Relaxed point defects in PtP4F12 (I-43m)

Each is one defect in a periodic cell, named by the atoms that it adds and removes. Nearby atoms may have rearranged, and its site needn't be the most stable one. Unless it was free, the lattice is the bulk crystal's, which may come from another functional.

Au in place of one Pt atom (AuF48P16Pt3, charge -1), loosely relaxed in r2SCAN+rVV10:
68
Lattice="-8.0257 -8.0257 0 -8.0257 0 -8.0257 0 -8.0257 -8.0257" pbc="T T T"
P -14.735 -14.654 -14.691
P -9.424 -9.185 -14.65
P -13.368 -10.763 -13.2
F -9.287 -9.272 -13.083
F -6.664 -6.828 -13.133
Pt -11.963 -12.139 -12.134
F -6.86 -9.249 -10.875
F -9.24 -6.966 -10.878
F -5.163 -6.933 -10.896
F -6.805 -5.25 -10.915
P -13.275 -13.397 -10.816
F -11.202 -9.24 -10.784
P -10.901 -10.77 -10.717
F -9.337 -10.663 -10.705
F -13.839 -10.721 -10.251
F -9.284 -13.09 -9.51
P -9.373 -14.658 -9.378
F -2.909 -6.799 -9.437
P -14.815 -9.681 -9.271
P -6.743 -9.363 -9.324
P -9.304 -6.8 -9.328
F -9.154 -5.251 -9.272
F -5.14 -5.241 -9.263
F -11.103 -10.96 -9.181
F -6.862 -10.914 -9.211
F -5.19 -9.259 -9.216
F -10.851 -6.881 -9.162
F -13.471 -8.906 -8.873
Pt -8.017 -8.07 -8.04
Au -0.267 -7.679 -7.775
F -10.744 -5.129 -6.969
F -9.174 -10.9 -6.867
F -10.848 -9.245 -6.863
F -13.196 -6.874 -6.894
F -6.782 -5.252 -6.902
F -9.163 -2.695 -6.87
F -5.169 -6.966 -6.841
P -6.719 -6.803 -6.759
F -2.868 -5.16 -6.835
F -5.19 -2.915 -6.848
F -6.596 -13.081 -6.724
F -5.357 -10.664 -6.738
P -9.298 -9.349 -6.749
F -2.966 -9.293 -6.742
F -10.684 -6.853 -5.374
P -10.65 -5.285 -5.412
P -2.736 -5.285 -5.288
F -9.094 -5.131 -5.294
P -5.307 -2.756 -5.304
F -9.184 -9.238 -5.2
F -6.867 -6.89 -5.211
F -2.877 -6.83 -5.151
F -1.189 -5.167 -5.155
F -6.856 -2.881 -5.18
F -5.205 -1.203 -5.226
F -6.882 -10.925 -4.968
F -5.253 -9.232 -4.882
Pt -4.015 -4.006 -4.004
F -9.137 -6.902 -2.886
F -5.113 -6.868 -2.878
F -6.826 -5.245 -2.859
F -1.174 -2.912 -2.825
F -2.793 -1.197 -2.831
P -5.274 -5.332 -2.739
P -2.719 -2.75 -2.717
F -7.177 -8.894 -2.586
F -5.169 -5.224 -1.188
F -2.846 -2.865 -1.167

Au in place of one Pt atom (AuF48P16Pt3, charge -2, atomic moments summing to 0.5 μB), loosely relaxed in r2SCAN+rVV10:
68
Lattice="-8.0257 -8.0257 0 -8.0257 0 -8.0257 0 -8.0257 -8.0257" pbc="T T T"
P -14.766 -14.654 -14.675
P -9.427 -9.242 -14.655
P -13.361 -10.757 -13.201
F -9.262 -9.356 -13.095
F -6.668 -6.808 -13.114
Pt -11.977 -12.151 -12.136
F -6.827 -9.288 -10.937
F -11.117 -9.248 -10.857
F -9.168 -6.838 -10.904
F -6.829 -5.161 -10.908
P -13.307 -13.347 -10.792
P -10.874 -10.786 -10.755
F -9.313 -10.755 -10.763
F -5.231 -6.884 -10.82
F -13.829 -10.63 -10.299
F -9.295 -13.074 -9.391
P -6.769 -9.39 -9.365
F -2.943 -6.766 -9.378
P -9.408 -14.642 -9.319
F -6.827 -10.963 -9.277
P -14.82 -9.65 -9.288
F -5.194 -9.29 -9.263
P -9.261 -6.768 -9.331
F -5.158 -5.129 -9.255
F -11.084 -10.933 -9.216
F -10.833 -6.788 -9.243
F -9.112 -5.204 -9.228
F -13.485 -8.885 -8.839
Pt -8.106 -8.175 -8.139
Au -0.287 -7.704 -7.749
F -6.935 -5.502 -7.03
F -10.786 -5.173 -6.967
F -13.227 -6.869 -6.887
F -5.238 -3.072 -6.902
F -9.168 -2.743 -6.917
F -9.215 -10.942 -6.841
P -9.326 -9.37 -6.782
F -10.896 -9.286 -6.839
F -4.953 -6.579 -6.85
F -2.728 -5.132 -6.802
F -6.639 -13.084 -6.741
F -5.347 -10.659 -6.736
F -2.968 -9.343 -6.722
P -6.53 -7.019 -6.629
P -10.673 -5.313 -5.412
P -5.361 -2.862 -5.365
F -5.33 -1.301 -5.362
F -10.715 -6.877 -5.349
P -2.679 -5.268 -5.255
F -9.131 -5.138 -5.295
F -9.218 -9.26 -5.211
F -6.903 -3.039 -5.229
F -2.773 -6.815 -5.121
F -6.9 -6.688 -5.08
F -1.14 -5.107 -5.057
F -6.877 -10.882 -4.969
F -5.187 -9.244 -4.852
Pt -4.027 -4.013 -4.01
F -1.194 -2.865 -2.851
F -5.091 -6.872 -2.84
F -9.177 -6.842 -2.832
F -6.813 -5.26 -2.764
F -2.82 -1.167 -2.837
P -5.259 -5.336 -2.712
P -2.742 -2.722 -2.737
F -7.186 -8.816 -2.571
F -5.101 -5.214 -1.164
F -2.85 -2.838 -1.183

Au in place of one Pt atom (AuF48P16Pt3, atomic moments summing to 0.4 μB), loosely relaxed in r2SCAN+rVV10:
68
Lattice="-8.0257 -8.0257 0 -8.0257 0 -8.0257 0 -8.0257 -8.0257" pbc="T T T"
P -14.697 -14.635 -14.672
P -9.456 -9.264 -14.622
P -10.669 -13.303 -13.414
P -13.376 -10.766 -13.194
F -9.312 -9.294 -13.073
F -6.691 -6.798 -13.129
Pt -11.983 -12.131 -12.106
F -6.862 -9.257 -10.877
F -9.228 -6.965 -10.883
F -5.164 -6.943 -10.901
F -6.813 -5.261 -10.91
P -13.286 -13.412 -10.806
F -11.192 -9.234 -10.787
P -10.902 -10.765 -10.705
F -9.34 -10.678 -10.704
F -13.987 -10.726 -10.088
P -9.402 -14.634 -9.404
F -9.284 -13.083 -9.437
F -2.922 -6.77 -9.394
P -14.808 -9.575 -9.273
P -6.743 -9.369 -9.325
P -9.296 -6.798 -9.331
F -5.153 -5.261 -9.253
F -9.149 -5.245 -9.278
F -11.101 -10.94 -9.167
F -6.866 -10.921 -9.21
F -5.189 -9.269 -9.219
F -10.845 -6.872 -9.173
F -13.475 -8.814 -8.882
Pt -8.012 -8.074 -8.044
Au -0.275 -7.695 -7.766
F -9.17 -10.899 -6.879
F -10.849 -9.246 -6.868
F -13.188 -6.875 -6.894
F -6.779 -5.246 -6.911
F -2.833 -5.178 -6.86
F -10.776 -5.112 -6.939
F -5.205 -2.899 -6.866
F -9.155 -2.737 -6.88
P -9.296 -9.346 -6.756
F -5.166 -6.963 -6.845
P -6.718 -6.799 -6.766
F -6.647 -13.082 -6.742
F -5.356 -10.688 -6.731
F -2.98 -9.312 -6.723
F -10.708 -6.84 -5.344
P -2.718 -5.285 -5.305
F -9.119 -5.111 -5.266
P -5.298 -2.752 -5.315
F -9.186 -9.242 -5.204
F -6.865 -6.878 -5.215
F -2.841 -6.838 -5.184
F -1.163 -5.182 -5.188
F -6.849 -2.883 -5.182
F -5.214 -1.195 -5.239
F -6.89 -10.921 -4.963
F -5.254 -9.233 -4.89
Pt -3.991 -4.002 -4.022
F -9.148 -6.886 -2.884
F -5.098 -6.859 -2.907
F -6.816 -5.244 -2.871
P -5.26 -5.323 -2.759
F -1.155 -2.892 -2.817
F -2.783 -1.188 -2.819
P -2.706 -2.744 -2.724
F -7.152 -8.806 -2.582
F -5.163 -5.23 -1.203
F -2.841 -2.869 -1.174

Au in place of one Pt atom (AuF48P16Pt3, charge -3), loosely relaxed in r2SCAN+rVV10:
68
Lattice="-8.0257 -8.0257 0 -8.0257 0 -8.0257 0 -8.0257 -8.0257" pbc="T T T"
P -9.369 -9.133 -14.786
P -13.786 -14.246 -14.455
F -10.758 -9.656 -14.26
F -14.633 -12.797 -13.992
P -11.594 -13.153 -13.909
F -8.57 -9.235 -13.443
F -6.176 -6.881 -13.054
Pt -12.297 -11.968 -11.985
F -9.154 -11.03 -11.319
F -10.673 -9.242 -11.245
P -10.69 -10.803 -11.058
F -6.765 -9.15 -10.776
F -9.191 -6.749 -10.789
F -4.742 -6.912 -10.682
P -13.148 -13.416 -10.577
F -6.665 -5.589 -10.405
F -9.774 -13.267 -9.781
F -10.597 -10.793 -9.488
P -9.243 -14.674 -9.426
F -13.04 -9.343 -9.341
F -6.673 -3.005 -9.279
F -6.838 -10.882 -9.181
P -6.797 -9.297 -9.203
F -10.926 -6.812 -9.203
P -9.347 -6.744 -9.23
F -9.26 -5.179 -9.061
F -4.768 -5.239 -9.054
F -5.223 -9.206 -9.026
F -2.549 -7.322 -9.008
P -14.536 -9.508 -8.891
Au -7.507 -14.591 -7.97
Pt -8.176 -8.116 -8.01
F -11.681 -4.561 -7.368
F -8.884 -2.476 -7.392
F -7.003 -5.323 -7.075
F -10.989 -9.546 -6.984
F -2.092 -5.256 -7.01
F -13.077 -7.7 -6.935
F -5.31 -3.02 -6.944
P -9.438 -9.386 -6.762
F -9.104 -10.914 -6.677
F -5.626 -10.358 -6.495
P -7.006 -6.811 -6.394
F -3.943 -6.298 -6.361
F -11.019 -6.608 -5.922
F -10.047 -4.575 -5.843
P -2.679 -5.582 -5.545
P -5.378 -3.046 -5.371
F -8.173 -6.489 -5.298
F -9.548 -9.138 -5.209
F -2.191 -7.077 -5.213
F -6.911 -3.315 -5.236
F -5.436 -1.508 -5.146
F -1.215 -5.083 -4.963
P -5.624 -10.514 -4.937
F -7.166 -10.447 -4.706
F -5.325 -9.009 -4.617
Pt -4.015 -4.218 -4.129
F -6.845 -5.329 -2.985
F -3.053 -1.333 -3.012
P -5.276 -5.475 -2.877
P -2.799 -2.882 -2.882
F -1.23 -2.808 -2.86
F -9.118 -7.224 -2.828
F -5.255 -7.04 -2.82
F -7.168 -8.956 -2.204
F -5.194 -5.232 -1.332
F -2.984 -2.927 -1.322

Au in place of one Pt atom (AuF48P16Pt3, charge +1), relaxed in HSE06:
68
Lattice="-8.0257 -8.0257 0 -8.0257 0 -8.0257 0 -8.0257 -8.0257" pbc="T T T"
P -14.718 -14.716 -14.717
P -9.391 -9.39 -14.709
P -10.769 -13.327 -13.329
P -13.328 -10.767 -13.328
F -9.229 -9.227 -13.193
F -6.845 -6.843 -13.198
Pt -12.047 -12.046 -12.043
F -9.22 -10.877 -10.878
F -10.879 -9.219 -10.879
F -6.863 -9.197 -10.856
F -9.198 -6.861 -10.856
F -5.191 -6.845 -10.887
F -6.847 -5.183 -10.887
P -13.33 -13.327 -10.767
P -10.764 -10.763 -10.764
P -9.392 -14.71 -9.391
P -14.706 -9.388 -9.389
P -6.75 -9.309 -9.31
P -9.31 -6.749 -9.31
F -9.232 -13.193 -9.23
F -10.879 -10.878 -9.221
F -6.863 -10.855 -9.198
F -13.19 -9.223 -9.224
F -5.203 -9.2 -9.201
F -10.856 -6.863 -9.197
F -2.885 -6.833 -9.237
F -9.201 -5.203 -9.2
F -5.194 -5.192 -9.223
F -6.825 -2.881 -9.235
Pt -8.026 -8.026 -8.026
F -9.199 -10.855 -6.861
F -10.856 -9.196 -6.863
F -5.201 -6.858 -6.858
F -6.859 -5.201 -6.859
F -6.845 -13.197 -6.844
F -5.19 -10.887 -6.845
P -9.309 -9.309 -6.75
F -2.884 -9.235 -6.831
F -13.2 -6.843 -6.844
F -10.89 -5.186 -6.847
F -2.841 -5.191 -6.845
F -9.238 -2.883 -6.83
F -5.192 -2.839 -6.844
P -6.747 -6.747 -6.747
P -2.733 -5.298 -5.296
P -5.298 -2.732 -5.295
F -6.846 -10.888 -5.184
F -9.201 -9.199 -5.203
F -5.194 -9.223 -5.193
F -6.859 -6.858 -5.201
F -10.89 -6.845 -5.188
F -2.84 -6.846 -5.191
F -9.225 -5.193 -5.195
F -1.184 -5.193 -5.194
F -6.846 -2.841 -5.189
F -5.194 -1.183 -5.192
Pt -4.015 -4.014 -4.016
F -6.825 -9.234 -2.882
F -9.239 -6.831 -2.885
F -5.194 -6.845 -2.837
F -6.846 -5.189 -2.839
F -1.182 -2.836 -2.835
F -2.837 -1.184 -2.836
P -5.297 -5.296 -2.731
P -2.732 -2.733 -2.731
F -5.195 -5.192 -1.182
F -2.836 -2.837 -1.182
Au -0.021 -0.02 -0.021

Au in place of one Pt atom (AuF48P16Pt3, atomic moments summing to 0.4 μB), relaxed in HSE06:
68
Lattice="-8.0257 -8.0257 0 -8.0257 0 -8.0257 0 -8.0257 -8.0257" pbc="T T T"
P -14.714 -14.636 -14.671
P -9.449 -9.262 -14.629
P -10.674 -13.301 -13.406
P -13.37 -10.766 -13.199
F -9.31 -9.295 -13.088
F -6.69 -6.79 -13.135
Pt -11.99 -12.121 -12.093
F -6.858 -9.258 -10.869
F -9.221 -6.966 -10.873
F -5.165 -6.934 -10.898
F -6.802 -5.26 -10.91
P -13.282 -13.411 -10.805
F -11.183 -9.247 -10.794
P -10.894 -10.77 -10.71
F -9.341 -10.688 -10.714
F -13.998 -10.739 -10.077
P -9.403 -14.634 -9.385
F -9.285 -13.091 -9.429
F -2.916 -6.768 -9.389
P -14.803 -9.597 -9.276
P -6.743 -9.367 -9.324
P -9.291 -6.798 -9.329
F -9.146 -5.252 -9.275
F -5.153 -5.261 -9.26
F -11.098 -10.941 -9.18
F -6.864 -10.912 -9.21
F -5.196 -9.267 -9.219
F -10.833 -6.874 -9.178
F -13.486 -8.821 -8.893
Pt -8.008 -8.072 -8.043
Au -0.272 -7.708 -7.768
F -9.172 -10.89 -6.881
F -10.84 -9.244 -6.872
F -5.175 -6.96 -6.851
F -13.211 -6.873 -6.895
F -6.78 -5.252 -6.913
F -10.784 -5.112 -6.924
F -5.203 -2.894 -6.857
F -9.153 -2.729 -6.889
P -9.296 -9.345 -6.758
P -6.719 -6.797 -6.769
F -2.839 -5.178 -6.847
F -6.653 -13.091 -6.746
F -5.346 -10.696 -6.727
F -2.965 -9.31 -6.734
F -10.722 -6.83 -5.334
P -2.724 -5.282 -5.301
F -9.131 -5.112 -5.261
P -5.298 -2.748 -5.314
F -9.187 -9.243 -5.214
F -6.86 -6.875 -5.226
F -2.848 -6.827 -5.182
F -1.177 -5.184 -5.187
F -6.842 -2.878 -5.186
F -5.212 -1.199 -5.239
F -6.876 -10.921 -4.964
F -5.248 -9.241 -4.896
Pt -3.994 -3.997 -4.021
F -9.15 -6.884 -2.859
F -5.097 -6.849 -2.914
F -6.808 -5.241 -2.875
P -5.261 -5.32 -2.76
F -1.164 -2.884 -2.817
F -2.787 -1.192 -2.819
P -2.708 -2.741 -2.723
F -7.141 -8.814 -2.569
F -5.165 -5.231 -1.212
F -2.836 -2.863 -1.179

Au in place of one Pt atom (AuF48P16Pt3, charge -1), loosely relaxed in HSE06:
68
Lattice="-8.0257 -8.0257 0 -8.0257 0 -8.0257 0 -8.0257 -8.0257" pbc="T T T"
P -14.742 -14.66 -14.693
P -9.419 -9.21 -14.663
P -13.347 -10.775 -13.219
F -9.289 -9.305 -13.104
F -6.654 -6.819 -13.139
Pt -11.963 -12.138 -12.123
F -6.856 -9.25 -10.866
F -9.205 -6.974 -10.875
F -5.174 -6.928 -10.885
F -6.791 -5.237 -10.92
P -13.272 -13.402 -10.816
F -11.161 -9.254 -10.811
P -10.869 -10.777 -10.73
F -9.316 -10.685 -10.728
F -13.885 -10.713 -10.193
F -9.279 -13.101 -9.475
P -9.378 -14.663 -9.355
F -2.909 -6.794 -9.429
P -14.812 -9.694 -9.269
P -6.74 -9.363 -9.323
P -9.29 -6.802 -9.334
F -9.143 -5.258 -9.28
F -5.14 -5.236 -9.271
F -11.068 -10.95 -9.199
F -6.858 -10.907 -9.209
F -5.196 -9.255 -9.214
F -10.831 -6.878 -9.19
F -13.501 -8.89 -8.868
Pt -8.013 -8.078 -8.043
Au -0.317 -7.643 -7.719
F -9.167 -10.896 -6.888
F -10.838 -9.253 -6.878
F -5.172 -6.967 -6.87
F -13.206 -6.869 -6.893
F -6.775 -5.256 -6.92
F -10.759 -5.138 -6.95
F -9.168 -2.719 -6.876
P -9.296 -9.354 -6.761
F -2.952 -9.316 -6.759
P -6.712 -6.8 -6.771
F -2.889 -5.148 -6.812
F -5.187 -2.907 -6.832
F -6.609 -13.097 -6.746
F -5.329 -10.688 -6.747
F -10.707 -6.851 -5.358
P -10.658 -5.295 -5.404
P -2.754 -5.276 -5.275
F -9.112 -5.144 -5.289
P -5.31 -2.746 -5.294
F -9.186 -9.252 -5.218
F -6.843 -6.877 -5.229
F -6.853 -2.868 -5.185
F -5.202 -1.201 -5.22
F -2.898 -6.812 -5.137
F -1.217 -5.156 -5.14
F -6.854 -10.926 -4.988
F -5.225 -9.25 -4.91
Pt -4.029 -3.999 -3.991
F -9.148 -6.886 -2.862
F -5.125 -6.849 -2.885
F -6.833 -5.235 -2.855
F -1.19 -2.899 -2.832
F -2.806 -1.194 -2.825
P -5.29 -5.32 -2.733
P -2.728 -2.738 -2.711
F -7.171 -8.883 -2.554
F -5.186 -5.223 -1.189
F -2.838 -2.853 -1.167

Au in place of one Pt atom (AuF48P16Pt3, charge -2, atomic moments summing to 0.5 μB), loosely relaxed in HSE06:
68
Lattice="-8.0257 -8.0257 0 -8.0257 0 -8.0257 0 -8.0257 -8.0257" pbc="T T T"
P -14.761 -14.66 -14.675
P -9.417 -9.244 -14.667
P -13.347 -10.762 -13.207
F -9.254 -9.371 -13.115
F -6.66 -6.81 -13.121
Pt -11.975 -12.148 -12.128
F -11.091 -9.263 -10.864
F -6.808 -9.281 -10.925
F -9.168 -6.838 -10.897
F -6.807 -5.174 -10.913
P -13.294 -13.362 -10.797
P -10.848 -10.792 -10.759
F -9.295 -10.767 -10.773
F -5.218 -6.891 -10.827
F -13.866 -10.631 -10.255
F -9.296 -13.092 -9.402
P -6.758 -9.379 -9.361
F -2.932 -6.78 -9.378
P -9.403 -14.652 -9.313
F -6.812 -10.943 -9.27
P -14.81 -9.661 -9.289
P -9.261 -6.769 -9.333
F -5.145 -5.144 -9.267
F -11.057 -10.937 -9.228
F -5.194 -9.274 -9.247
F -10.825 -6.788 -9.246
F -9.113 -5.213 -9.23
F -13.505 -8.872 -8.843
Pt -8.114 -8.185 -8.15
Au -0.315 -7.666 -7.711
F -6.964 -5.526 -7.056
F -13.226 -6.869 -6.879
F -4.984 -6.58 -6.873
F -10.788 -5.171 -6.947
F -5.246 -3.081 -6.888
F -9.172 -2.742 -6.927
F -9.201 -10.923 -6.834
P -9.32 -9.362 -6.775
F -10.883 -9.278 -6.827
F -2.75 -5.115 -6.791
F -6.632 -13.098 -6.742
F -5.335 -10.662 -6.734
F -2.95 -9.34 -6.739
P -6.54 -7.03 -6.648
P -10.672 -5.314 -5.403
P -5.371 -2.864 -5.359
F -5.34 -1.311 -5.358
F -10.716 -6.868 -5.335
P -2.697 -5.258 -5.253
F -9.139 -5.134 -5.28
F -9.204 -9.249 -5.215
F -6.906 -3.045 -5.232
F -2.798 -6.797 -5.127
F -6.897 -6.694 -5.109
F -1.168 -5.098 -5.054
F -6.854 -10.885 -4.97
F -5.172 -9.255 -4.859
Pt -4.04 -4.006 -4.003
F -5.106 -6.856 -2.85
F -1.211 -2.858 -2.854
F -9.182 -6.853 -2.822
F -6.817 -5.246 -2.775
F -2.836 -1.169 -2.842
P -5.272 -5.328 -2.713
P -2.752 -2.715 -2.734
F -7.176 -8.806 -2.542
F -5.123 -5.217 -1.171
F -2.851 -2.826 -1.188

Au in place of one Pt atom (AuF48P16Pt3, charge -3), relaxed in HSE06:
68
Lattice="-8.0257 -8.0257 0 -8.0257 0 -8.0257 0 -8.0257 -8.0257" pbc="T T T"
P -9.364 -9.166 -14.808
P -13.784 -14.238 -14.446
F -10.757 -9.651 -14.285
F -14.621 -12.807 -13.967
P -11.615 -13.161 -13.902
F -8.579 -9.243 -13.464
F -6.179 -6.883 -13.059
Pt -12.303 -11.964 -11.977
F -9.167 -11.029 -11.323
F -10.677 -9.249 -11.244
P -10.694 -10.802 -11.057
F -6.765 -9.145 -10.763
F -9.178 -6.753 -10.785
F -4.737 -6.899 -10.688
P -13.149 -13.413 -10.576
F -6.657 -5.591 -10.41
F -9.777 -13.269 -9.792
F -10.592 -10.789 -9.494
P -9.239 -14.661 -9.425
F -13.059 -9.36 -9.323
F -6.687 -3.014 -9.278
F -6.838 -10.869 -9.182
P -6.793 -9.292 -9.199
F -10.902 -6.818 -9.206
P -9.333 -6.744 -9.234
F -9.249 -5.188 -9.067
F -4.775 -5.242 -9.06
F -5.23 -9.201 -9.019
F -2.53 -7.318 -9.004
P -14.551 -9.527 -8.896
Au -7.513 -14.587 -7.953
Pt -8.174 -8.116 -8.011
F -11.704 -4.567 -7.353
F -8.895 -2.517 -7.377
F -7.001 -5.332 -7.072
F -10.976 -9.541 -6.998
F -2.11 -5.245 -7.003
F -13.092 -7.682 -6.925
F -5.309 -3.021 -6.93
P -9.436 -9.378 -6.771
F -9.098 -10.896 -6.686
F -5.622 -10.353 -6.473
P -7.005 -6.813 -6.397
F -3.943 -6.293 -6.35
F -11.037 -6.605 -5.914
F -10.075 -4.585 -5.839
P -2.681 -5.582 -5.546
P -5.376 -3.044 -5.366
F -8.16 -6.491 -5.301
F -9.548 -9.128 -5.228
F -2.189 -7.068 -5.231
F -6.9 -3.318 -5.231
F -5.436 -1.513 -5.144
F -1.228 -5.081 -4.967
P -5.618 -10.504 -4.923
F -7.153 -10.442 -4.693
F -5.322 -9.005 -4.608
Pt -4.005 -4.218 -4.138
F -6.831 -5.331 -2.998
F -3.047 -1.334 -3.018
P -5.27 -5.467 -2.885
P -2.802 -2.876 -2.885
F -1.242 -2.811 -2.868
F -9.106 -7.227 -2.811
F -5.238 -7.023 -2.833
F -7.164 -8.971 -2.204
F -5.196 -5.229 -1.347
F -2.982 -2.918 -1.333

One Pt vacancy (F48P16Pt3, charge -2), loosely relaxed in r2SCAN+rVV10:
67
Lattice="-8.0257 -8.0257 0 -8.0257 0 -8.0257 0 -8.0257 -8.0257" pbc="T T T"
P -8.89 -9.173 -15.678
P -14.983 -14.464 -14.431
F -8.37 -8.831 -14.101
P -10.891 -13.291 -13.325
P -13.267 -10.563 -13.223
F -6.591 -6.594 -12.879
Pt -12.062 -11.965 -11.972
F -9.153 -10.9 -10.897
F -9.217 -6.801 -10.858
F -10.756 -9.181 -10.836
F -6.865 -9.192 -10.845
P -10.699 -10.741 -10.736
P -13.247 -13.233 -10.562
F -5.032 -6.756 -10.6
F -6.78 -5.197 -10.542
P -6.774 -9.304 -9.293
P -9.362 -6.726 -9.308
P -8.89 -15.668 -9.166
F -10.755 -10.851 -9.177
F -6.871 -10.855 -9.171
P -15.432 -9.206 -9.221
F -5.231 -9.173 -9.158
F -10.914 -6.854 -9.223
F -7.043 -2.806 -9.234
F -9.262 -5.185 -9.149
F -2.436 -7.115 -9.049
F -4.98 -5.004 -9.037
F -13.85 -8.864 -8.876
F -8.368 -14.096 -8.817
Pt -8.094 -8.034 -8.034
F -8.935 -2.76 -7.248
F -2.436 -9.073 -7.123
F -10.921 -9.22 -6.865
F -13.581 -6.956 -6.926
F -5.255 -6.878 -6.874
F -6.913 -5.206 -6.886
F -2.803 -5.231 -6.906
F -5.351 -2.881 -6.896
F -9.22 -10.85 -6.785
P -6.803 -6.75 -6.754
F -11.067 -5.136 -6.846
F -5.062 -10.61 -6.748
P -9.37 -9.299 -6.725
F -6.573 -12.911 -6.511
P -2.766 -5.358 -5.358
F -9.332 -5.218 -5.261
P -5.43 -2.811 -5.348
F -6.799 -10.548 -5.178
F -9.281 -9.126 -5.185
F -6.921 -6.862 -5.209
F -2.805 -6.906 -5.244
F -11.056 -6.816 -5.203
F -1.223 -5.161 -5.159
F -6.96 -2.972 -5.153
F -5.323 -1.264 -5.186
F -5.001 -9.037 -5.004
Pt -4.119 -4.115 -4.117
F -6.953 -5.153 -2.955
F -1.305 -2.949 -2.963
F -5.345 -6.894 -2.871
F -2.996 -1.28 -2.95
F -7.046 -9.2 -2.822
F -8.95 -7.229 -2.75
P -5.423 -5.347 -2.802
P -2.844 -2.82 -2.822
F -5.311 -5.184 -1.254
F -2.986 -2.959 -1.282

One Pt vacancy (F48P16Pt3, charge -1, atomic moments summing to 0.4 μB), loosely relaxed in r2SCAN+rVV10:
67
Lattice="-8.0257 -8.0257 0 -8.0257 0 -8.0257 0 -8.0257 -8.0257" pbc="T T T"
P -9.182 -9.188 -15.536
P -14.626 -14.566 -14.573
F -8.639 -8.701 -14.086
P -10.685 -13.268 -13.273
P -13.257 -10.639 -13.238
F -6.667 -6.634 -12.993
Pt -12.007 -12.009 -12.004
F -9.113 -10.929 -10.918
F -10.722 -9.216 -10.86
F -6.843 -9.211 -10.871
F -9.19 -6.823 -10.879
P -10.661 -10.776 -10.765
F -5.148 -6.775 -10.68
F -6.788 -5.089 -10.675
P -13.26 -13.244 -10.64
P -6.755 -9.323 -9.317
P -9.334 -6.744 -9.328
P -9.184 -15.535 -9.189
F -10.723 -10.884 -9.205
F -6.841 -10.876 -9.202
P -15.521 -9.171 -9.179
F -5.212 -9.182 -9.179
F -10.889 -6.854 -9.246
F -9.222 -5.199 -9.183
F -2.712 -7.064 -9.106
F -5.039 -5.033 -9.105
F -7.04 -2.697 -9.104
F -8.653 -14.082 -8.699
F -14.094 -8.626 -8.638
Pt -8.07 -8.056 -8.059
F -2.707 -9.102 -7.052
F -9.128 -2.727 -7.1
F -10.888 -9.244 -6.853
F -5.232 -6.913 -6.904
F -2.871 -5.26 -6.926
F -6.883 -5.232 -6.899
F -5.259 -2.891 -6.93
F -9.193 -10.878 -6.816
F -5.14 -10.671 -6.77
P -6.779 -6.781 -6.777
F -10.742 -5.138 -6.804
F -6.652 -12.987 -6.652
P -9.333 -9.326 -6.742
F -13.056 -6.687 -6.677
P -2.791 -5.38 -5.378
P -5.389 -2.814 -5.383
F -2.868 -6.928 -5.25
F -6.935 -2.922 -5.262
F -9.224 -9.179 -5.196
F -6.889 -6.895 -5.228
F -1.24 -5.234 -5.237
F -5.272 -1.262 -5.238
F -6.786 -10.679 -5.091
F -10.738 -6.799 -5.144
F -9.142 -5.081 -5.089
F -5.044 -9.104 -5.02
Pt -4.102 -4.105 -4.113
F -5.25 -6.926 -2.894
F -6.928 -5.263 -2.92
F -1.307 -2.93 -2.927
F -3 -1.28 -2.95
P -5.381 -5.379 -2.818
P -2.858 -2.826 -2.823
F -7.045 -9.092 -2.706
F -9.131 -7.094 -2.728
F -5.263 -5.236 -1.265
F -3.003 -2.952 -1.278

One P vacancy (F48P15Pt4, charge +1), loosely relaxed in r2SCAN+rVV10:
67
Lattice="-8.0257 -8.0257 0 -8.0257 0 -8.0257 0 -8.0257 -8.0257" pbc="T T T"
P -9.11 -9.069 -14.199
P -10.836 -13.32 -13.373
P -13.297 -10.82 -13.378
F -8.22 -8.202 -13.404
F -9.923 -9.858 -13.232
Pt -12.08 -12.078 -12.009
F -9.243 -10.904 -10.852
F -5.249 -6.888 -10.885
F -6.897 -5.198 -10.862
F -10.885 -9.26 -10.814
F -6.908 -9.162 -10.789
F -9.148 -6.862 -10.773
P -13.376 -13.365 -10.747
P -10.8 -10.821 -10.695
P -9.034 -14.664 -9.665
F -9.132 -13.141 -9.586
F -13.134 -9.153 -9.566
P -14.656 -9.052 -9.648
F -2.45 -7.002 -9.271
P -6.745 -9.288 -9.238
F -5.186 -9.192 -9.177
P -9.283 -6.727 -9.221
F -5.23 -5.242 -9.195
F -7.001 -2.463 -9.242
F -10.887 -10.938 -9.147
F -6.868 -10.84 -9.141
F -10.835 -6.859 -9.137
F -9.193 -5.17 -9.128
Pt -7.988 -7.993 -7.939
F -8.153 -14.232 -7.121
F -14.236 -8.155 -7.103
F -2.076 -8.343 -7.011
F -8.4 -2.057 -7
F -5.073 -10.998 -6.889
F -11.027 -5.111 -6.884
F -9.175 -10.842 -6.827
F -10.836 -9.178 -6.835
F -5.138 -6.826 -6.784
F -6.8 -5.156 -6.777
P -9.291 -9.296 -6.684
P -6.693 -6.712 -6.67
F -2.726 -5.132 -6.667
F -5.11 -2.733 -6.669
F -6.824 -10.863 -5.312
F -5.077 -9.264 -5.306
F -10.898 -6.845 -5.289
F -9.278 -5.12 -5.32
F -9.212 -9.209 -5.125
F -6.799 -6.822 -5.114
P -2.612 -5.204 -5.118
P -5.197 -2.625 -5.121
F -2.665 -6.777 -4.988
F -6.77 -2.677 -5.007
F -1.085 -5.022 -4.946
F -5.015 -1.098 -4.941
Pt -3.946 -3.96 -3.839
F -6.888 -9.085 -3.132
F -9.057 -6.899 -3.148
F -5.148 -6.818 -2.821
F -6.81 -5.158 -2.829
F -2.785 -1.104 -2.773
F -1.116 -2.752 -2.741
P -5.256 -5.263 -2.637
P -2.67 -2.652 -2.595
F -5.244 -5.244 -1.078
F -2.714 -2.67 -1.023
Pt -7.486 -7.491 -0.408
